Relaxed crystal structures

Mn5Ge3 (P63/mcm), relaxed in PBEsol:
{"group": "P6_3/mcm", "cell": {"a": 7.014, "c": 4.876}, "sites": [["Mn", "4d", "1/3", "2/3", 0], ["Mn", "6g", 0.2448, 0, 0.25], ["Ge", "6g", 0.6062, 0, 0.25]]}
